Relaxed point defects in Ge3Sn7O20 (P2/c)

Each is one defect in a periodic cell, named by the atoms that it adds and removes. Nearby atoms may have rearranged, and its site needn't be the most stable one. Unless it was free, the lattice is the bulk crystal's, which may come from another functional.

One O vacancy (Ge24O159Sn56, charge +2), loosely relaxed in r2SCAN:
239
Lattice="0 11.2015 0 -0.0405 5.6007 -10.1642 -23.1651 0 -0.0922" pbc="T T T"
O -19.858 7.841 -9.966
O -19.637 10.68 -10.016
O -19.854 13.439 -9.982
O -19.646 16.247 -10.002
O -15.311 7.832 -9.929
O -15.31 13.438 -9.927
O -10.512 7.827 -9.815
O -5.955 7.837 -9.778
O -10.307 10.645 -9.841
O -1.025 10.616 -9.763
O -10.509 13.429 -9.817
O -5.96 13.433 -9.774
O -10.309 16.244 -9.84
O -15.133 10.509 -9.75
O -15.145 16.115 -9.747
O -1.017 16.219 -9.746
O -1.188 7.688 -9.589
O -5.789 10.487 -9.588
O -1.221 13.303 -9.611
O -5.784 16.101 -9.565
Sn -18.485 6.568 -9.14
Sn -20.944 9.435 -9.147
Sn -18.49 12.193 -9.123
Sn -20.945 14.971 -9.106
Ge -23.179 6.443 -8.977
Sn -9.187 6.567 -8.955
Ge -16.274 9.242 -9.024
Sn -9.185 12.169 -8.956
Ge -16.281 14.847 -9.019
Sn -14.05 6.572 -8.928
Ge -6.958 9.23 -8.864
Sn -11.617 9.385 -8.942
Ge -0.049 12.052 -8.886
Sn -14.05 12.174 -8.93
Ge -6.958 14.832 -8.861
Sn -11.619 14.985 -8.941
Sn -4.723 6.572 -8.769
Sn -2.289 9.364 -8.767
Sn -4.752 12.144 -8.767
Sn -2.338 14.959 -8.815
O -17.456 4.908 -8.295
O -22.015 7.724 -8.26
O -17.423 10.528 -8.315
O -22.057 13.324 -8.253
O -8.096 4.904 -8.137
O -17.288 7.848 -8.108
O -12.732 7.833 -8.062
O -8.094 10.503 -8.138
O -22.191 10.648 -8.081
O -12.729 13.432 -8.063
O -17.279 13.459 -8.1
O -22.182 5.036 -8.047
O -12.929 5.047 -8.043
O -7.928 7.827 -7.953
O -12.928 10.647 -8.044
O -7.93 13.432 -7.95
O -3.556 5.059 -7.871
O -3.362 7.815 -7.889
O -3.592 10.634 -7.87
O -3.411 13.421 -7.906
O -19.64 6.172 -7.477
O -19.774 9.071 -7.507
O -19.609 11.789 -7.46
O -15.303 8.975 -7.386
O -19.847 14.577 -7.439
O -15.294 14.581 -7.387
O -10.3 6.156 -7.299
O -10.498 8.975 -7.278
O -10.299 11.757 -7.3
O -1.022 11.756 -7.252
O -10.499 14.575 -7.278
O -15.138 6.297 -7.204
O -5.937 8.945 -7.241
O -15.13 11.904 -7.203
O -5.938 14.556 -7.236
O -0.878 6.206 -7.136
O -1.175 9.082 -7.06
O -1.235 14.625 -7.119
O -5.764 6.296 -7.033
O -5.786 11.887 -7.029
Sn -20.786 7.586 -6.665
Sn -18.517 4.634 -6.56
Sn -18.44 10.301 -6.567
Sn -20.929 13.025 -6.56
Ge -0.108 4.607 -6.458
Ge -16.276 7.567 -6.482
Ge -16.258 13.186 -6.48
Sn -14.036 4.638 -6.384
Sn -9.175 4.629 -6.413
Sn -11.606 7.421 -6.401
Sn -14.038 10.234 -6.388
Sn -9.173 10.232 -6.413
Ge -0.027 10.36 -6.363
Sn -11.606 13.02 -6.401
Ge -6.943 7.558 -6.322
Ge -6.946 13.163 -6.32
Sn -4.709 4.626 -6.232
Sn -2.268 7.431 -6.223
Sn -4.724 10.212 -6.22
Sn -2.308 12.977 -6.249
O -17.47 6.309 -5.763
O -22.012 3.585 -5.735
O -22.02 9.056 -5.746
O -17.426 11.93 -5.739
O -17.279 3.373 -5.563
O -8.084 6.29 -5.598
O -17.289 8.96 -5.567
O -8.087 11.894 -5.594
O -12.717 3.375 -5.524
O -12.92 6.164 -5.504
O -12.72 8.973 -5.523
O -22.182 11.757 -5.545
O -12.919 11.76 -5.504
O -7.915 3.367 -5.413
O -3.324 3.381 -5.378
O -7.914 8.965 -5.416
O -3.541 6.137 -5.334
O -3.354 8.964 -5.348
O -3.587 11.737 -5.331
O -19.724 5.093 -4.937
O -19.887 7.811 -4.902
O -19.621 10.644 -4.924
O -19.85 13.454 -4.888
O -10.286 5.043 -4.758
O -0.837 5.109 -4.753
O -15.302 7.833 -4.848
O -10.288 10.644 -4.758
O -15.285 13.447 -4.846
O -15.126 4.918 -4.664
O -10.489 7.829 -4.735
O -5.925 7.84 -4.699
O -15.125 10.51 -4.666
O -0.997 10.632 -4.711
O -10.49 13.428 -4.735
O -5.923 13.45 -4.699
O -1.151 13.321 -4.561
O -5.758 4.9 -4.502
O -1.135 7.704 -4.512
O -5.769 10.499 -4.491
Sn -20.946 3.773 -3.973
Sn -18.498 6.565 -4.021
Sn -20.943 9.399 -4.017
Sn -18.5 12.182 -4.015
Ge -16.258 3.642 -3.941
Sn -11.596 3.783 -3.86
Sn -9.165 6.569 -3.875
Ge -16.266 9.24 -3.94
Sn -11.597 9.385 -3.86
Sn -9.167 12.169 -3.871
Ge -6.934 3.638 -3.783
Sn -14.03 6.577 -3.848
Ge -6.938 9.231 -3.781
Ge -0.015 12.039 -3.809
Sn -14.028 12.173 -3.85
Sn -2.239 3.758 -3.711
Sn -4.7 6.563 -3.697
Sn -2.271 9.403 -3.683
Sn -4.713 12.177 -3.685
Ge -0.162 6.474 -3.585
O -22.024 2.104 -3.177
O -17.453 4.894 -3.241
O -22.025 7.66 -3.215
O -17.436 10.503 -3.223
O -8.071 4.908 -3.056
O -8.077 10.503 -3.055
O -12.711 2.231 -2.98
O -17.267 2.25 -3.022
O -12.907 5.047 -2.966
O -22.214 5.057 -2.969
O -17.275 7.847 -3.025
O -12.711 7.833 -2.98
O -22.193 10.629 -2.996
O -12.909 10.646 -2.962
O -7.909 2.234 -2.875
O -7.906 7.827 -2.873
O -3.343 2.225 -2.83
O -3.546 5.031 -2.819
O -3.342 7.823 -2.839
O -3.579 10.653 -2.792
O -19.627 6.146 -2.378
O -19.837 8.944 -2.377
O -19.631 11.741 -2.374
O -19.829 3.362 -2.335
O -15.283 3.378 -2.307
O -15.282 8.972 -2.309
O -10.477 3.372 -2.196
O -5.918 3.354 -2.159
O -10.28 6.156 -2.22
O -10.478 8.972 -2.197
O -5.92 8.951 -2.158
O -10.281 11.756 -2.218
O -1 11.757 -2.164
O -1.085 6.129 -2.076
O -15.114 6.296 -2.129
O -15.109 11.899 -2.129
O -1.153 3.483 -1.994
O -5.744 6.294 -1.962
O -1.168 9.08 -1.977
O -5.771 11.906 -1.961
Sn -20.919 1.803 -1.459
Sn -18.468 4.63 -1.49
Sn -20.92 7.41 -1.466
Sn -18.487 10.212 -1.497
Ge -16.245 1.966 -1.403
Ge -16.245 7.569 -1.4
Sn -11.587 1.817 -1.318
Sn -14.014 4.635 -1.309
Sn -9.156 4.632 -1.334
Sn -11.586 7.42 -1.318
Sn -14.02 10.234 -1.306
Sn -9.156 10.229 -1.33
Ge -0.014 10.351 -1.254
Sn -2.254 1.815 -1.153
Ge -6.934 1.968 -1.239
Sn -4.685 4.617 -1.157
Ge -0.021 4.724 -1.214
Ge -6.92 7.558 -1.241
Sn -4.732 10.252 -1.153
Sn -2.317 7.445 -1.131
O -17.415 0.692 -0.703
O -17.412 6.301 -0.693
O -22.017 3.47 -0.642
O -22.012 9.082 -0.649
O -8.068 0.691 -0.516
O -17.254 3.355 -0.481
O -22.188 6.157 -0.456
O -8.065 6.291 -0.518
O -17.257 8.956 -0.481
O -22.171 0.547 -0.443
O -12.901 0.559 -0.422
O -12.696 3.373 -0.443
O -12.899 6.161 -0.423
O -12.698 8.975 -0.442
O -3.561 0.548 -0.26
O -7.901 3.365 -0.333
O -3.338 3.357 -0.276
O -3.573 6.14 -0.253
O -7.893 8.968 -0.334
O -3.396 8.974 -0.293

One O vacancy (Ge24O159Sn56, charge +1, atomic moments summing to 0.7 μB), loosely relaxed in r2SCAN:
239
Lattice="0 11.2015 0 -0.0405 5.6007 -10.1642 -23.1651 0 -0.0922" pbc="T T T"
O -19.845 7.836 -9.974
O -19.643 10.644 -9.984
O -19.848 13.429 -9.973
O -19.641 16.24 -10
O -15.303 7.834 -9.929
O -15.302 13.437 -9.928
O -10.511 7.827 -9.817
O -5.959 7.837 -9.777
O -10.308 10.645 -9.841
O -1.027 10.627 -9.778
O -10.509 13.428 -9.817
O -5.961 13.435 -9.775
O -10.308 16.244 -9.84
O -1.025 16.231 -9.772
O -15.135 10.504 -9.739
O -15.134 16.106 -9.741
O -1.205 7.697 -9.608
O -5.792 10.496 -9.593
O -1.214 13.305 -9.611
O -5.788 16.104 -9.575
Sn -18.502 6.564 -9.117
Sn -20.947 9.378 -9.084
Sn -18.508 12.165 -9.104
Sn -20.941 14.968 -9.104
Ge -23.185 6.453 -8.999
Sn -9.183 6.569 -8.956
Ge -16.283 9.234 -9.015
Sn -9.181 12.17 -8.956
Ge -16.284 14.837 -9.017
Sn -14.055 6.569 -8.927
Ge -6.952 9.235 -8.866
Sn -11.618 9.384 -8.942
Ge -0.038 12.049 -8.888
Sn -14.055 12.17 -8.927
Ge -6.952 14.836 -8.863
Sn -11.619 14.985 -8.942
Sn -4.715 6.575 -8.775
Sn -2.281 9.37 -8.779
Sn -4.734 12.155 -8.771
Sn -2.314 14.965 -8.813
O -17.438 4.897 -8.294
O -22.039 7.719 -8.293
O -17.444 10.497 -8.292
O -22.053 13.323 -8.256
O -8.098 4.905 -8.14
O -22.194 5.03 -8.086
O -17.276 7.838 -8.104
O -12.727 7.827 -8.066
O -8.097 10.504 -8.141
O -22.2 10.649 -8.08
O -17.275 13.437 -8.106
O -12.725 13.427 -8.066
O -12.926 5.044 -8.039
O -7.931 7.833 -7.954
O -12.924 10.646 -8.04
O -7.933 13.437 -7.952
O -3.565 5.056 -7.885
O -3.372 7.827 -7.894
O -3.594 10.637 -7.884
O -3.403 13.433 -7.903
O -19.618 6.152 -7.472
O -19.853 8.952 -7.417
O -15.291 8.964 -7.386
O -19.632 11.755 -7.45
O -19.835 14.56 -7.442
O -15.291 14.563 -7.386
O -10.3 6.156 -7.3
O -10.498 8.974 -7.277
O -10.299 11.757 -7.301
O -1.027 11.765 -7.256
O -10.499 14.575 -7.277
O -0.919 6.201 -7.181
O -15.129 6.294 -7.199
O -5.942 8.955 -7.239
O -15.128 11.896 -7.2
O -5.942 14.563 -7.236
O -1.186 9.097 -7.064
O -1.219 14.657 -7.106
O -5.77 6.299 -7.042
O -5.788 11.892 -7.04
Sn -18.517 4.639 -6.564
Sn -20.954 7.402 -6.551
Sn -18.509 10.228 -6.564
Sn -20.932 13.027 -6.558
Ge -0.074 4.658 -6.454
Ge -16.278 7.562 -6.476
Ge -16.277 13.166 -6.478
Sn -14.046 4.63 -6.385
Sn -9.172 4.63 -6.415
Sn -11.609 7.417 -6.4
Sn -14.045 10.231 -6.387
Sn -9.171 10.232 -6.414
Ge -0.026 10.371 -6.356
Sn -11.608 13.018 -6.401
Ge -6.939 7.562 -6.325
Ge -6.941 13.165 -6.323
Sn -4.702 4.632 -6.238
Sn -2.26 7.44 -6.235
Sn -4.714 10.222 -6.227
Sn -2.29 12.999 -6.248
O -17.439 11.902 -5.756
O -22.004 3.582 -5.742
O -17.444 6.298 -5.748
O -22.047 9.102 -5.715
O -17.278 3.367 -5.565
O -8.087 6.294 -5.601
O -17.27 8.961 -5.564
O -8.09 11.898 -5.599
O -12.716 3.374 -5.526
O -12.918 6.156 -5.501
O -12.715 8.974 -5.525
O -22.195 11.784 -5.545
O -12.918 11.758 -5.502
O -7.918 3.367 -5.414
O -3.333 3.387 -5.375
O -7.918 8.965 -5.415
O -3.363 8.966 -5.351
O -3.548 6.149 -5.345
O -3.591 11.755 -5.345
O -19.694 5.086 -4.924
O -19.834 7.852 -4.88
O -19.627 10.657 -4.91
O -19.842 13.457 -4.892
O -10.286 5.043 -4.758
O -0.859 5.107 -4.756
O -15.287 7.835 -4.845
O -10.287 10.644 -4.758
O -15.289 13.44 -4.847
O -15.12 4.908 -4.658
O -10.49 7.828 -4.736
O -5.931 7.84 -4.699
O -15.116 10.506 -4.659
O -1.018 10.66 -4.713
O -10.491 13.428 -4.735
O -5.929 13.449 -4.699
O -1.153 13.335 -4.555
O -5.761 4.905 -4.508
O -1.148 7.712 -4.516
O -5.771 10.504 -4.499
Sn -20.939 3.777 -3.985
Sn -18.505 6.577 -4.019
Sn -20.937 9.392 -4.019
Sn -18.5 12.178 -4.026
Ge -16.27 3.639 -3.938
Sn -11.599 3.784 -3.86
Sn -9.161 6.571 -3.875
Ge -16.266 9.237 -3.936
Sn -11.598 9.385 -3.86
Ge -23.178 12.049 -3.902
Sn -9.163 12.171 -3.873
Ge -6.929 3.641 -3.785
Sn -14.035 6.571 -3.846
Ge -6.932 9.236 -3.783
Sn -14.035 12.172 -3.849
Sn -2.229 3.777 -3.716
Sn -4.692 6.57 -3.699
Sn -2.262 9.404 -3.693
Sn -4.703 12.181 -3.69
Ge -0.118 6.479 -3.635
O -22.02 2.114 -3.178
O -17.448 4.896 -3.226
O -22.016 7.678 -3.199
O -17.426 10.503 -3.218
O -8.075 4.908 -3.059
O -8.079 10.504 -3.058
O -17.261 2.242 -3.023
O -12.708 2.228 -2.984
O -12.906 5.045 -2.959
O -22.199 5.057 -2.979
O -17.261 7.842 -3.018
O -12.706 7.828 -2.983
O -22.191 10.637 -3.002
O -12.904 10.647 -2.96
O -7.911 2.238 -2.875
O -7.909 7.833 -2.874
O -3.348 2.24 -2.837
O -3.551 5.039 -2.824
O -3.347 7.834 -2.835
O -3.58 10.653 -2.803
O -19.618 6.152 -2.36
O -19.834 8.96 -2.359
O -19.618 11.756 -2.371
O -19.821 3.365 -2.344
O -15.278 3.37 -2.308
O -15.271 8.965 -2.307
O -10.478 3.373 -2.196
O -5.922 3.361 -2.159
O -10.28 6.157 -2.221
O -10.478 8.973 -2.196
O -5.924 8.959 -2.157
O -10.281 11.757 -2.218
O -1.005 11.763 -2.173
O -1.059 6.141 -2.111
O -15.11 6.294 -2.121
O -15.105 11.899 -2.122
O -1.153 3.496 -1.996
O -5.75 6.298 -1.969
O -1.166 9.088 -1.984
O -5.771 11.906 -1.967
Sn -20.917 1.818 -1.46
Sn -18.483 4.63 -1.476
Sn -20.916 7.421 -1.461
Sn -18.487 10.224 -1.493
Ge -16.253 1.964 -1.398
Ge -16.253 7.565 -1.394
Sn -11.589 1.817 -1.319
Sn -14.025 4.631 -1.304
Sn -9.153 4.632 -1.334
Ge -23.167 4.733 -1.317
Sn -11.588 7.417 -1.318
Sn -14.023 10.233 -1.306
Sn -9.152 10.23 -1.332
Ge -0.005 10.358 -1.266
Sn -2.253 1.826 -1.167
Ge -6.928 1.969 -1.242
Sn -4.681 4.626 -1.16
Ge -6.917 7.561 -1.243
Sn -4.715 10.25 -1.156
Sn -2.29 7.446 -1.143
O -17.41 0.692 -0.684
O -17.411 6.295 -0.673
O -22.001 3.484 -0.634
O -22.011 9.086 -0.648
O -22.174 0.555 -0.464
O -8.071 0.695 -0.52
O -17.245 3.359 -0.481
O -22.187 6.168 -0.46
O -8.068 6.295 -0.521
O -17.247 8.96 -0.484
O -12.897 0.556 -0.419
O -12.694 3.375 -0.445
O -12.899 6.158 -0.42
O -12.693 8.976 -0.445
O -3.567 0.559 -0.273
O -7.903 3.366 -0.333
O -3.348 3.364 -0.281
O -3.57 6.153 -0.265
O -7.897 8.968 -0.334
O -3.385 8.973 -0.291

One Ge vacancy (Ge23O160Sn56, charge -4), loosely relaxed in r2SCAN:
239
Lattice="0 11.2015 0 -0.0405 5.6007 -10.1642 -23.1651 0 -0.0922" pbc="T T T"
O -19.781 7.87 -10.029
O -19.852 13.481 -9.978
O -1.18 16.232 -10.002
O -15.276 7.857 -9.929
O -19.646 10.633 -9.941
O -15.288 13.446 -9.927
O -19.568 16.205 -9.934
O -10.314 16.251 -9.851
O -10.516 7.824 -9.811
O -6.003 7.824 -9.767
O -10.315 10.651 -9.849
O -1.042 10.683 -9.802
O -10.518 13.426 -9.81
O -5.987 13.422 -9.772
O -15.115 10.506 -9.72
O -15.114 16.098 -9.722
O -1.247 7.824 -9.626
O -5.823 10.533 -9.608
O -1.202 13.314 -9.59
O -5.842 16.117 -9.621
Sn -18.545 6.586 -9.102
Sn -20.992 9.325 -9.055
Sn -18.584 12.197 -9.093
Sn -21.064 15.082 -9.091
Sn -9.165 6.574 -8.959
Ge -16.303 9.25 -9.002
Sn -9.167 12.177 -8.961
Ge -16.304 14.839 -9.007
Sn -14.07 6.572 -8.922
Ge -6.932 9.252 -8.878
Sn -11.617 9.39 -8.94
Ge -0.035 12.05 -8.894
Sn -14.068 12.175 -8.919
Ge -6.932 14.841 -8.873
Sn -11.618 14.995 -8.94
Sn -4.691 6.586 -8.779
Sn -2.245 9.326 -8.828
Sn -4.652 12.198 -8.788
Sn -2.172 15.083 -8.788
O -17.393 4.913 -8.257
O -21.99 7.823 -8.253
O -17.411 10.531 -8.271
O -22.035 13.312 -8.289
O -8.121 4.899 -8.156
O -8.119 10.508 -8.159
O -17.235 7.822 -8.112
O -12.721 7.823 -8.067
O -22.192 10.683 -8.078
O -17.251 13.421 -8.107
O -12.719 13.426 -8.068
O -12.92 5.049 -8.027
O -12.918 10.65 -8.029
O -7.95 13.449 -7.95
O -22.054 5.031 -7.876
O -3.668 5.003 -7.946
O -7.961 7.86 -7.949
O -3.456 7.871 -7.851
O -3.588 10.634 -7.938
O -3.385 13.482 -7.9
O -19.799 14.536 -7.477
O -19.551 6.193 -7.403
O -19.751 8.961 -7.433
O -15.272 8.959 -7.381
O -19.617 11.796 -7.399
O -15.266 14.55 -7.386
O -10.307 6.154 -7.309
O -10.508 8.981 -7.271
O -10.304 11.758 -7.308
O -1.031 11.765 -7.268
O -10.506 14.582 -7.272
O -15.105 6.304 -7.177
O -5.978 8.992 -7.231
O -15.106 11.903 -7.178
O -5.969 14.581 -7.227
O -1.202 5.982 -7.131
O -5.823 6.294 -7.075
O -5.783 11.899 -7.079
O -1.15 14.633 -7.077
O -1.226 9.128 -7.048
Sn -18.547 4.617 -6.568
Sn -21.034 7.386 -6.619
Sn -18.528 10.242 -6.555
Sn -20.987 13.081 -6.564
Ge -16.296 7.56 -6.461
Ge -16.289 13.166 -6.464
Sn -14.06 4.631 -6.376
Sn -9.156 4.628 -6.415
Ge -0.027 4.803 -6.396
Sn -11.609 7.411 -6.399
Sn -14.055 10.231 -6.377
Sn -9.157 10.23 -6.421
Ge -0.025 10.363 -6.379
Sn -11.608 13.015 -6.4
Sn -2.204 7.404 -6.28
Ge -6.925 7.568 -6.334
Sn -4.644 10.218 -6.258
Sn -2.237 13.051 -6.272
Ge -6.909 13.157 -6.334
Sn -4.669 4.634 -6.238
O -22.051 3.469 -5.679
O -17.401 6.283 -5.711
O -22.035 9.111 -5.741
O -17.405 11.894 -5.721
O -17.243 3.379 -5.566
O -8.11 6.303 -5.618
O -17.241 8.975 -5.559
O -22.192 11.772 -5.567
O -8.098 11.896 -5.621
O -12.709 3.379 -5.527
O -22.201 6.161 -5.485
O -12.911 6.153 -5.485
O -12.707 8.979 -5.527
O -12.909 11.756 -5.489
O -7.939 3.346 -5.412
O -3.628 6.184 -5.376
O -7.942 8.956 -5.411
O -3.591 11.779 -5.389
O -3.382 3.354 -5.342
O -3.383 8.936 -5.347
O -19.604 4.999 -4.872
O -19.857 7.81 -4.933
O -19.592 10.61 -4.867
O -19.818 13.442 -4.911
O -10.293 5.046 -4.765
O -15.26 7.846 -4.841
O -10.292 10.647 -4.768
O -1.032 10.647 -4.754
O -15.265 13.451 -4.843
O -10.498 7.822 -4.729
O -5.965 7.822 -4.688
O -10.496 13.424 -4.732
O -5.952 13.415 -4.686
O -15.102 4.901 -4.634
O -0.989 4.991 -4.635
O -15.096 10.5 -4.637
O -5.801 4.904 -4.533
O -1.184 7.686 -4.511
O -5.775 10.505 -4.543
O -1.187 13.286 -4.537
Sn -20.981 3.751 -3.991
Sn -18.555 6.566 -4.025
Sn -20.969 9.332 -4.036
Sn -18.534 12.172 -4.016
Ge -16.292 3.643 -3.919
Sn -11.598 3.788 -3.858
Sn -9.146 6.575 -3.878
Ge -16.281 9.232 -3.922
Sn -11.596 9.388 -3.859
Ge -23.173 12.014 -3.924
Sn -9.145 12.173 -3.884
Ge -6.914 3.634 -3.794
Ge -0.023 6.414 -3.793
Sn -14.049 6.57 -3.833
Ge -6.904 9.246 -3.797
Sn -14.048 12.173 -3.839
Sn -2.227 3.732 -3.681
Sn -4.661 6.573 -3.7
Sn -2.215 9.352 -3.726
Sn -4.64 12.169 -3.692
O -22.013 2.085 -3.205
O -17.419 4.902 -3.172
O -22.011 7.685 -3.178
O -17.393 10.502 -3.182
O -8.097 4.901 -3.077
O -8.092 10.503 -3.08
O -22.204 10.593 -3.08
O -17.233 2.22 -3.026
O -12.699 2.22 -2.985
O -22.161 5.047 -2.961
O -17.245 7.812 -3.028
O -12.7 7.823 -2.983
O -7.938 2.249 -2.873
O -12.901 5.046 -2.945
O -7.933 7.854 -2.871
O -12.9 10.646 -2.948
O -3.34 2.212 -2.782
O -3.601 5.011 -2.849
O -3.379 7.844 -2.805
O -3.589 10.601 -2.843
O -19.81 3.334 -2.372
O -19.81 8.953 -2.376
O -15.251 3.352 -2.307
O -19.606 6.177 -2.329
O -15.254 8.943 -2.305
O -19.569 11.783 -2.342
O -10.487 3.379 -2.19
O -5.952 3.376 -2.159
O -10.288 6.156 -2.229
O -1.005 6.172 -2.152
O -10.485 8.981 -2.19
O -5.949 8.981 -2.151
O -10.286 11.754 -2.233
O -0.997 11.763 -2.234
O -15.099 6.294 -2.097
O -15.087 11.901 -2.1
O -1.158 3.51 -1.977
O -5.791 6.297 -1.997
O -1.143 9.074 -2.038
O -5.796 11.886 -2.007
Sn -18.553 4.616 -1.457
Sn -18.526 10.233 -1.477
Sn -20.99 1.803 -1.438
Ge -16.269 1.965 -1.382
Sn -20.957 7.45 -1.444
Ge -16.286 7.554 -1.382
Sn -11.586 1.81 -1.316
Ge -6.899 1.962 -1.256
Sn -14.038 4.627 -1.294
Sn -9.14 4.632 -1.339
Sn -11.587 7.414 -1.315
Ge -6.906 7.568 -1.252
Sn -14.039 10.226 -1.3
Sn -9.136 10.233 -1.339
Sn -4.668 4.643 -1.161
Ge -0.005 4.763 -1.247
Sn -2.207 7.482 -1.152
Ge -0.003 10.407 -1.228
Sn -2.161 1.786 -1.096
Sn -4.648 10.219 -1.147
O -21.968 3.528 -0.672
O -21.998 0.387 -0.586
O -17.373 0.69 -0.643
O -17.414 6.296 -0.638
O -22.042 9.035 -0.641
O -8.092 0.705 -0.54
O -17.215 3.39 -0.487
O -22.167 6.166 -0.451
O -8.091 6.304 -0.539
O -17.223 8.979 -0.491
O -12.891 0.553 -0.409
O -12.686 3.379 -0.446
O -12.893 6.157 -0.409
O -12.688 8.98 -0.445
O -3.647 0.595 -0.315
O -7.921 3.362 -0.337
O -3.442 3.363 -0.287
O -3.58 6.197 -0.319
O -7.927 8.952 -0.331
O -3.394 8.937 -0.241
